Crystal record: Rb4CuAsBr3 (P-6m2)

The formula and the starting structure were drawn at random, so another structure may well be more stable.

Quantum ESPRESSO relaxed the cell in PBE, with GBRV 1.5 ultrasoft PBE pseudopotentials, cutoffs of 45 Ry for the orbitals and 360 Ry for the density, and Gaussian smearing of 0.1 eV. A copy was also relaxed with the machine-learned potential PET-OMat-S.

Computing times, on virtual CPUs of a shared server
Method | k-points | One run
PBE (Quantum ESPRESSO) | 4×4×7 | 1.9 min on 8 CPUs
r2SCAN+rVV10 (VASP) | 4×4×7 | not given
PET-OMat-S | n/a | under 1 s on 1 CPU
One run is the wall time to compute the 9-atom cell from scratch, at fixed geometry with those k-points, plus any analysis of its bands, orbitals and charges, which differs between methods.

The density of states is a broadened average over interpolated bands, and can be 20% or more from the value at the Fermi level itself. The formation energy's elemental references include the Br2 molecule.

Hexagonal, P-6m2 (No. 187), with a = 10.153 Å, c = 4.407 Å
Cu 1e (2/3, 1/3, 0)
As 1f (2/3, 1/3, 1/2)
Br 3j (0.1679, 0.3358, 0)
Rb 3k (0.0480, 0.5240, 1/2), 1b (0, 0, 1/2)

Property | PBE | PET-OMat-S
Formation energy (eV/atom) | −1.162 | −1.169
Volume per atom (Å³) | 43.71 | 43.82
Bulk modulus (GPa) | n/a | 12
Density of states at E_F (states/eV per atom) | 0.25 | n/a
Highest phonon at Γ (cm⁻¹) | n/a | 396

It has no band gap in PBE, and the states at the Fermi level are mainly As p and Cu d.

At 0 K, local-orbital RPBE in the program SIESTA finds a vibration that is very soft or unstable.